Relaxed surfaces of Ge3Sn3Co4Te6 (R-3)

Miller indices refer to the conventional cell with roughly a = 12.6 Å, c = 15.5 Å. A slab's termination, or an adsorbate's site, needn't be the most stable one. Unless it was free, the lattice is the bulk crystal's, which may come from another functional.

A (10-11) slab (16 Co, 12 Ge, 12 Sn and 24 Te atoms), relaxed in r2SCAN with the first 32 atoms held:
64
Lattice="8.9422 0 0 -0.0263 8.9422 0 0 0 30.7873" pbc="T T F"
Te 3.141 1.456 11.644
Ge 2.943 7.286 11.611
Te 5.696 7.564 11.639
Ge 5.894 1.735 11.672
Te 7.469 4.516 12.928
Ge 1.639 4.484 13.109
Te 8.907 7.578 13.079
Sn 8.901 1.558 13.199
Co 2.241 2.337 13.818
Co 6.595 2.339 13.821
Co 2.241 6.681 13.806
Co 6.585 6.694 13.819
Ge 4.437 5.986 14.417
Sn 5.98 0.055 14.599
Te 2.985 0.018 14.705
Te 4.416 3.233 14.695
Sn 1.453 2.966 16.12
Te 7.473 3.086 16.143
Te 1.338 5.961 16.082
Sn 7.358 6.081 16.105
Te 5.852 0.087 17.52
Te 4.395 5.814 17.53
Sn 2.857 0.05 17.626
Ge 4.374 3.061 17.808
Co 2.226 2.353 18.406
Co 6.57 2.366 18.419
Co 2.215 6.708 18.404
Co 6.57 6.71 18.407
Sn 8.852 7.489 19.027
Te 8.846 1.469 19.146
Ge 7.172 4.563 19.117
Te 1.342 4.531 19.297
Te 1.39 6.23 7.028
Te 7.297 3.148 7.127
Sn 7.287 6.175 7.053
Sn 1.164 3.416 7.482
Te 5.863 0.055 8.366
Te 4.428 5.682 8.696
Sn 3.021 0.034 8.843
Ge 4.425 3.095 9.225
Co 6.582 2.347 9.477
Co 2.252 2.356 9.455
Co 2.237 6.701 9.457
Co 6.581 6.701 9.468
Sn 8.852 7.464 10.01
Ge 7.193 4.565 10.104
Te 8.858 1.445 10.178
Te 1.331 4.548 10.359
Ge 2.895 7.383 20.5
Te 5.646 7.59 20.524
Te 3.082 1.464 20.573
Ge 5.841 1.812 20.578
Te 7.505 4.541 21.982
Ge 1.576 4.521 22.089
Te 8.871 7.618 22.113
Sn 8.864 1.593 22.212
Co 6.497 2.37 22.638
Co 6.507 6.744 22.631
Co 2.26 6.774 22.594
Co 2.274 2.315 22.702
Ge 4.383 5.999 22.962
Sn 5.829 0.087 23.367
Te 4.397 3.345 23.488
Te 2.918 0.022 23.751

A (10-11) slab (16 Co, 12 Ge, 12 Sn and 24 Te atoms), relaxed in r2SCAN:
64
Lattice="8.9422 0 0 -0.0263 8.9422 0 0 0 32.2251" pbc="T T F"
Te 1.383 7.207 7.041
Sn 7.421 6.722 7.071
Te 5.918 0.097 8.338
Te 4.43 5.638 8.651
Sn 2.964 0.006 8.754
Ge 4.446 3.063 9.316
Co 2.288 6.669 9.522
Co 6.598 6.67 9.459
Co 2.307 2.286 9.58
Co 6.565 2.251 9.604
Te 8.892 1.398 10.037
Sn 8.894 7.433 10.015
Ge 7.235 4.519 10.096
Te 1.332 4.491 10.25
Ge 2.962 7.197 11.614
Te 5.72 7.581 11.629
Te 3.137 1.43 11.713
Ge 5.91 1.637 11.724
Te 7.453 4.533 12.887
Ge 1.599 4.491 13.059
Te 8.909 7.594 13.083
Sn 8.903 1.546 13.197
Co 6.605 2.345 13.825
Co 2.233 2.354 13.814
Co 2.246 6.681 13.806
Co 6.582 6.705 13.824
Ge 4.439 5.99 14.407
Sn 5.985 0.057 14.605
Te 2.987 0.017 14.705
Te 4.417 3.244 14.698
Sn 1.451 2.977 16.121
Te 7.471 3.09 16.144
Te 1.34 5.957 16.081
Sn 7.36 6.07 16.104
Te 5.85 0.088 17.521
Te 4.394 5.803 17.527
Sn 2.852 0.048 17.62
Ge 4.371 3.057 17.818
Co 2.229 2.342 18.401
Co 6.565 2.366 18.419
Co 2.206 6.702 18.4
Co 6.577 6.693 18.411
Sn 8.851 7.501 19.028
Te 8.844 1.453 19.142
Ge 7.212 4.556 19.166
Te 1.358 4.514 19.338
Ge 2.901 7.411 20.501
Te 5.674 7.617 20.512
Te 3.091 1.466 20.596
Ge 5.849 1.85 20.611
Te 7.479 4.556 21.975
Ge 1.576 4.528 22.129
Sn 8.859 1.614 22.21
Te 8.861 7.649 22.188
Co 2.246 6.796 22.621
Co 6.503 6.761 22.645
Co 6.523 2.378 22.703
Co 2.213 2.377 22.766
Ge 4.365 5.984 22.909
Sn 5.873 0.098 23.471
Te 4.381 3.409 23.574
Te 2.919 0.008 23.888
Te 7.428 1.84 25.185
Sn 1.39 2.325 25.154

A (31-42) slab (32 Co, 24 Ge, 24 Sn and 48 Te atoms), relaxed in r2SCAN:
128
Lattice="8.9422 0 0 0.1051 28.3026 0 0 0 27.3792" pbc="T T F"
Ge 4.545 8.363 7.62
Co 2.439 8.356 8.228
Co 6.619 8.27 8.323
Sn 6.094 12.93 8.697
Te 4.467 3.085 8.846
Te 0.069 8.024 8.878
Te 3.094 12.787 8.908
Te 1.601 26.889 8.872
Sn 8.98 17.341 9.217
Te 7.611 1.908 9.323
Te 5.695 15.968 9.278
Sn 7.613 20.535 9.367
Te 1.577 20.684 9.359
Co 6.62 4.208 9.486
Ge 5.953 6.432 9.478
Ge 7.937 26.796 9.52
Co 2.411 4.243 9.63
Te 0.062 14.489 9.618
Te 3.191 6.566 9.68
Co 2.319 18.239 9.701
Co 6.712 18.21 9.704
Te 7.66 24.184 9.72
Sn 1.441 2.026 9.842
Sn 0.037 5.068 9.781
Sn 3.069 10.068 9.942
Te 6.062 10.07 9.854
Ge 1.668 24.154 9.95
Ge 3.062 16.111 9.972
Ge 4.478 0.526 10.187
Te 4.538 19.16 10.193
Co 2.424 28.281 10.845
Co 6.79 28.275 10.834
Co 2.345 14.198 10.945
Co 6.698 14.235 10.854
Te 4.537 22.913 11.426
Sn 0.085 9.032 11.742
Ge 4.565 13.778 11.679
Sn 6.084 4.254 11.858
Ge 7.335 18.375 11.856
Te 3.129 4.18 11.989
Te 1.437 18.185 11.964
Ge 6.019 26.338 12.047
Te 0.131 27.851 11.975
Sn 7.49 12.278 12.143
Te 7.616 21.648 12.141
Co 6.718 24.106 12.094
Te 5.81 7.545 12.248
Sn 1.62 21.697 12.196
Co 2.387 24.114 12.151
Co 6.735 9.882 12.321
Te 1.461 12.3 12.342
Te 3.302 26.43 12.312
Co 2.37 9.889 12.353
Ge 3.045 7.668 12.521
Te 0.091 6.105 12.564
Sn 0.096 24.892 12.581
Te 5.964 1.508 12.732
Te 7.578 15.752 12.663
Ge 4.503 20.176 12.724
Ge 1.682 15.543 12.81
Sn 2.987 1.406 12.877
Te 4.553 11.008 12.946
Co 2.346 19.781 13.635
Co 6.719 19.765 13.631
Co 6.728 5.737 13.744
Co 2.354 5.754 13.748
Te 4.521 14.511 14.433
Sn 6.086 24.112 14.503
Ge 7.392 9.976 14.57
Te 3.11 24.011 14.647
Ge 4.571 5.343 14.655
Te 1.496 9.767 14.716
Sn 0.036 0.626 14.798
Te 8.982 19.414 14.815
Ge 6.028 17.85 14.858
Te 7.613 13.219 15.037
Co 6.704 15.629 15.027
Co 2.339 15.637 15.059
Te 3.263 17.974 15.131
Te 5.877 27.392 15.068
Co 6.687 1.404 15.228
Sn 7.454 3.822 15.183
Te 1.457 3.871 15.239
Sn 1.583 13.241 15.236
Co 2.356 1.413 15.286
Ge 3.16 27.483 15.332
Te 7.636 7.334 15.415
Te 5.945 21.338 15.391
Te 0.105 25.97 15.405
Ge 1.739 7.144 15.523
Sn 2.99 21.265 15.522
Sn 8.989 16.487 15.638
Ge 4.509 11.741 15.7
Te 4.536 2.606 15.953
Co 6.729 11.32 16.434
Co 2.375 11.284 16.526
Co 2.389 25.546 16.546
Co 6.755 25.54 16.534
Te 4.536 6.359 17.186
Ge 4.596 24.993 17.192
Ge 7.406 1.365 17.429
Ge 6.012 9.408 17.407
Sn 6.005 15.45 17.438
Te 3.011 15.449 17.526
Sn 7.633 23.493 17.537
Sn 0.094 20.451 17.598
Te 1.414 1.334 17.659
Co 2.362 7.309 17.675
Co 6.755 7.279 17.678
Te 5.882 18.953 17.7
Co 6.662 21.276 17.749
Te 0.069 11.03 17.761
Ge 3.12 19.086 17.902
Co 2.453 21.311 17.893
Ge 1.241 27.025 17.859
Te 7.496 4.835 18.021
Sn 1.461 4.984 18.013
Te 3.378 9.551 18.101
Te 1.463 23.61 18.056
Sn 0.094 8.178 18.162
Te 5.98 12.732 18.471
Te 9.005 17.494 18.501
Te 4.607 22.434 18.533
Te 7.578 26.932 18.507
Sn 2.98 12.589 18.682
Co 2.455 17.248 19.056
Co 6.634 17.162 19.151
Ge 4.529 17.156 19.759

A (01-12) slab (16 Co, 12 Ge, 12 Sn and 24 Te atoms), relaxed in r2SCAN with the first 31 atoms held:
64
Lattice="8.9422 0 0 0 12.6277 0 0 0 28.0635" pbc="T T F"
Ge 1.691 5.256 11.345
Sn 8.931 9.501 11.319
Te 5.904 11.655 11.346
Sn 2.91 11.554 11.394
Te 4.468 3.249 11.579
Ge 2.996 8.295 12.271
Sn 1.505 2.052 12.396
Te 7.526 2.121 12.497
Te 5.749 8.472 12.488
Ge 4.489 5.39 13.332
Co 2.294 6.314 13.393
Co 6.638 6.313 13.411
Te 0.017 7.462 13.515
Te 8.899 11.479 13.472
Co 2.278 0.001 13.576
Co 6.622 0 13.594
Ge 4.427 0.924 13.655
Te 1.39 4.193 14.49
Te 3.167 10.47 14.499
Sn 7.411 4.261 14.591
Ge 5.92 10.646 14.716
Te 4.448 3.065 15.408
Ge 7.225 1.057 15.643
Te 3.012 7.286 15.642
Sn 6.006 7.388 15.593
Te 1.395 0.907 15.747
Sn 8.927 9.44 15.668
Co 2.268 3.077 16.659
Co 6.623 3.076 16.662
Co 2.267 9.552 16.658
Co 6.622 9.551 16.661
Te 8.867 5.132 7.02
Co 2.288 6.157 7.436
Co 6.672 6.198 7.578
Ge 4.477 6.893 7.689
Te 3.244 4.081 8.153
Ge 5.861 4.453 8.675
Sn 5.84 1.042 9.136
Te 4.455 9.218 9.087
Te 2.756 0.916 9.245
Te 1.347 7.35 9.324
Ge 7.361 7.475 9.338
Sn 8.92 3.287 9.377
Co 6.618 3.185 10.349
Co 2.269 3.251 10.325
Co 2.343 9.319 10.407
Co 6.594 9.373 10.413
Te 7.524 5.45 11.231
Sn 8.898 3.005 17.612
Te 7.569 11.666 17.575
Ge 1.529 11.491 17.656
Sn 2.947 5.298 17.762
Te 5.94 5.322 17.76
Te 4.454 9.76 17.924
Ge 3.016 1.758 18.369
Sn 1.462 8.332 18.698
Te 5.628 2.094 18.776
Te 7.48 8.344 18.86
Ge 4.477 11.978 19.373
Co 2.216 12.582 19.527
Co 6.713 0.02 19.594
Te 0.04 1.211 19.914
Te 1.567 10.481 20.777
Sn 7.547 10.596 20.753

A (01-12) slab (16 Co, 12 Ge, 12 Sn and 24 Te atoms), relaxed in r2SCAN with the first 31 atoms held:
64
Lattice="8.9422 0 0 0 12.6277 0 0 0 28.0635" pbc="T T F"
Ge 1.691 5.256 11.345
Sn 8.931 9.501 11.319
Te 5.904 11.655 11.346
Sn 2.91 11.554 11.394
Te 4.468 3.249 11.579
Ge 2.996 8.295 12.271
Sn 1.505 2.052 12.396
Te 7.526 2.121 12.497
Te 5.749 8.472 12.488
Ge 4.489 5.39 13.332
Co 2.294 6.314 13.393
Co 6.638 6.313 13.411
Te 0.017 7.462 13.515
Te 8.899 11.479 13.472
Co 2.278 0.001 13.576
Co 6.622 0 13.594
Ge 4.427 0.924 13.655
Te 1.39 4.193 14.49
Te 3.167 10.47 14.499
Sn 7.411 4.261 14.591
Ge 5.92 10.646 14.716
Te 4.448 3.065 15.408
Ge 7.225 1.057 15.643
Te 3.012 7.286 15.642
Sn 6.006 7.388 15.593
Te 1.395 0.907 15.747
Sn 8.927 9.44 15.668
Co 2.268 3.077 16.659
Co 6.623 3.076 16.662
Co 2.267 9.552 16.658
Co 6.622 9.551 16.661
Te 8.865 5.131 7.015
Co 2.279 6.162 7.429
Co 6.672 6.203 7.569
Ge 4.472 6.905 7.671
Te 3.243 4.093 8.158
Ge 5.859 4.468 8.68
Sn 5.833 1.056 9.141
Te 4.455 9.206 9.097
Te 2.759 0.913 9.248
Te 1.342 7.346 9.327
Ge 7.365 7.468 9.338
Sn 8.922 3.291 9.371
Co 2.271 3.248 10.324
Co 6.619 3.191 10.352
Co 2.341 9.317 10.408
Co 6.596 9.374 10.412
Te 7.528 5.448 11.234
Sn 8.898 3.006 17.612
Ge 1.535 11.491 17.65
Te 7.565 11.675 17.567
Sn 2.96 5.291 17.764
Te 5.951 5.323 17.757
Te 4.453 9.768 17.923
Ge 3.01 1.745 18.365
Sn 1.5 8.319 18.711
Te 5.635 2.097 18.781
Te 7.5 8.336 18.851
Ge 4.472 11.979 19.386
Co 2.21 12.574 19.533
Co 6.707 0.023 19.606
Te 0.04 1.224 19.928
Sn 7.623 10.602 20.676
Te 1.61 10.483 20.816

A (21-31) slab (24 Co, 18 Ge, 18 Sn and 36 Te atoms), relaxed in r2SCAN:
96
Lattice="8.9422 0 0 0.0788 20.0188 0 0 0 26.1216" pbc="T T F"
Te 7.633 4.386 7.548
Ge 4.549 8.89 7.541
Te 1.475 1.312 7.57
Ge 1.553 4.258 7.88
Sn 7.611 1.402 7.996
Sn 6.09 13.608 8.121
Sn 8.979 18.084 8.067
Co 2.449 8.942 8.159
Co 6.617 8.887 8.265
Te 3.102 13.508 8.311
Te 5.734 16.808 8.422
Co 2.326 19.029 8.405
Co 6.714 19.077 8.424
Te 4.445 0.068 8.721
Te 0.07 8.632 8.842
Te 0.066 15.31 8.828
Ge 3.058 16.959 8.981
Te 4.52 3.658 9.481
Te 6.066 10.888 9.543
Ge 5.963 7.139 9.568
Sn 3.074 10.879 9.618
Te 3.207 7.295 9.778
Co 2.337 4.949 9.947
Co 6.687 4.934 9.906
Co 6.705 15.181 10.085
Sn 0.044 5.921 10.185
Co 2.35 15.157 10.166
Te 7.598 2.639 10.597
Sn 1.562 2.703 10.585
Ge 7.283 19.335 10.601
Te 1.467 19.209 10.672
Ge 4.566 14.805 10.955
Ge 4.453 1.246 11.219
Sn 0.08 10.099 11.528
Sn 7.49 13.367 11.583
Te 7.588 16.873 11.732
Te 1.464 13.421 11.761
Ge 1.708 16.695 11.87
Co 2.37 11.016 12.031
Co 6.731 11.005 12.026
Co 6.649 0.929 12.193
Co 2.293 0.954 12.155
Te 5.808 8.662 12.222
Sn 6.037 5.345 12.281
Te 3.084 5.247 12.39
Ge 3.055 8.824 12.457
Te 4.547 12.198 12.505
Te 0.08 7.359 12.77
Te 8.914 0.677 13.351
Te 4.526 15.856 13.616
Te 5.911 2.788 13.732
Ge 6.018 19.23 13.664
Sn 2.958 2.691 13.841
Co 2.346 7.106 13.929
Te 3.266 19.393 13.9
Co 6.702 7.082 13.966
Co 2.343 17.049 14.096
Co 6.704 17.038 14.091
Ge 7.366 11.36 14.252
Te 1.485 11.181 14.39
Te 7.61 14.634 14.36
Sn 1.583 14.687 14.538
Sn 8.994 17.955 14.593
Ge 4.542 6.79 14.903
Ge 4.508 13.249 15.166
Te 7.607 8.845 15.449
Sn 7.433 5.333 15.536
Te 1.397 5.397 15.525
Ge 1.79 8.719 15.521
Sn 0.009 2.114 15.937
Co 2.368 12.873 16.036
Co 6.724 12.897 15.956
Co 2.307 3.101 16.216
Co 6.658 3.087 16.175
Te 5.788 0.741 16.344
Sn 6 17.176 16.504
Ge 3.031 0.897 16.554
Te 4.475 4.377 16.641
Te 3.008 17.166 16.579
Ge 6.015 11.096 17.14
Te 0.065 12.744 17.294
Te 9.004 19.422 17.28
Te 4.549 7.967 17.4
Co 2.359 8.977 17.697
Co 6.747 9.026 17.716
Te 3.34 11.247 17.7
Te 5.972 14.547 17.81
Co 2.457 19.168 17.856
Sn 2.984 14.447 18.001
Co 6.625 19.112 17.963
Sn 1.383 6.634 18.126
Sn 0.094 9.971 18.055
Ge 7.442 3.778 18.241
Te 1.361 3.649 18.574
Te 7.519 6.723 18.552
Ge 4.524 19.164 18.581

A (10-11) slab (32 Co, 24 Ge, 24 Sn and 48 Te atoms), relaxed in r2SCAN:
128
Lattice="8.9422 0 0 -0.0526 17.8844 0 0 0 32.2251" pbc="T T F"
Te 1.426 6.218 7.021
Sn 7.32 6.16 7.046
Te 7.325 3.128 7.128
Sn 1.186 3.424 7.513
Te 5.881 0.024 8.42
Te 5.884 9.058 8.397
Te 4.458 5.673 8.706
Te 4.368 14.639 8.724
Sn 2.996 8.982 8.841
Sn 3.018 0.013 8.894
Ge 4.453 3.086 9.24
Ge 4.387 11.982 9.261
Co 6.613 6.712 9.447
Co 6.614 2.328 9.478
Co 2.273 2.357 9.472
Co 2.269 6.687 9.454
Co 6.48 15.671 9.518
Co 2.271 11.248 9.59
Co 6.504 11.209 9.623
Co 2.275 15.618 9.581
Sn 8.886 7.48 9.98
Sn 8.842 16.367 9.969
Ge 7.233 4.564 10.082
Te 8.843 10.383 10.069
Ge 7.167 13.463 10.107
Te 8.89 1.42 10.182
Te 1.267 13.443 10.212
Te 1.337 4.547 10.379
Ge 2.98 7.249 11.604
Te 5.728 7.573 11.631
Te 5.686 16.552 11.645
Te 3.171 1.526 11.671
Ge 5.957 1.712 11.672
Te 3.119 10.372 11.702
Ge 5.864 10.566 11.728
Ge 2.937 16.12 11.651
Te 7.47 4.524 12.919
Te 7.414 13.456 12.873
Te 8.911 7.58 13.041
Te 8.879 16.507 13.021
Ge 1.552 13.413 13.06
Sn 8.903 1.54 13.192
Ge 1.58 4.484 13.183
Sn 8.862 10.49 13.167
Co 2.231 2.345 13.836
Co 6.606 2.344 13.83
Co 2.243 6.679 13.804
Co 6.589 6.699 13.828
Co 2.194 11.277 13.812
Co 6.566 11.277 13.829
Co 2.207 15.608 13.802
Co 6.557 15.643 13.803
Ge 4.445 5.987 14.409
Ge 4.409 14.92 14.419
Sn 5.993 0.058 14.608
Sn 5.96 8.992 14.606
Te 2.979 0.011 14.696
Te 4.419 3.234 14.706
Te 2.957 8.955 14.707
Te 4.379 12.174 14.693
Sn 1.449 2.969 16.144
Te 1.344 5.965 16.091
Sn 7.37 6.084 16.109
Sn 1.415 11.905 16.116
Te 7.441 12.024 16.134
Te 1.305 14.892 16.07
Sn 7.336 15.02 16.081
Te 7.479 3.097 16.155
Te 5.858 0.094 17.53
Te 4.406 5.815 17.532
Te 5.828 9.034 17.518
Te 4.366 14.755 17.519
Sn 2.844 0.047 17.617
Sn 2.825 8.997 17.619
Ge 4.376 3.069 17.806
Ge 4.34 12.002 17.816
Co 2.228 2.347 18.422
Co 6.578 2.381 18.423
Co 2.219 6.712 18.396
Co 6.591 6.712 18.413
Co 2.196 11.29 18.398
Co 6.541 11.31 18.421
Co 2.179 15.645 18.395
Co 6.554 15.644 18.39
Ge 7.204 13.506 19.042
Sn 8.824 16.449 19.033
Sn 8.865 7.5 19.058
Te 8.848 1.482 19.204
Ge 7.232 4.576 19.165
Te 8.816 10.409 19.184
Te 1.314 13.465 19.306
Te 1.371 4.534 19.352
Ge 2.92 7.423 20.497
Te 5.665 7.617 20.523
Te 3.098 1.438 20.58
Ge 5.847 1.869 20.574
Te 3.057 10.416 20.594
Ge 5.804 10.74 20.621
Ge 2.827 16.278 20.553
Te 5.614 16.463 20.554
Te 7.447 13.442 21.847
Te 7.518 4.546 22.014
Te 8.836 16.569 22.043
Ge 1.617 4.526 22.118
Ge 1.552 13.425 22.143
Te 8.884 7.606 22.156
Sn 8.841 10.509 22.245
Sn 8.885 1.623 22.256
Co 6.509 2.372 22.644
Co 6.513 6.741 22.635
Co 2.281 6.781 22.602
Co 2.305 2.319 22.707
Co 2.17 15.661 22.747
Co 2.171 11.277 22.778
Co 6.515 11.302 22.771
Co 6.511 15.632 22.754
Ge 4.397 6.007 22.964
Ge 4.332 14.904 22.985
Sn 5.819 0.092 23.331
Sn 5.789 9.007 23.384
Te 4.417 3.35 23.501
Te 4.327 12.316 23.519
Te 2.956 0.081 23.805
Te 2.901 8.931 23.828
Sn 7.599 14.565 24.712
Te 1.46 14.861 25.097
Sn 1.465 11.83 25.179
Te 7.359 11.771 25.204
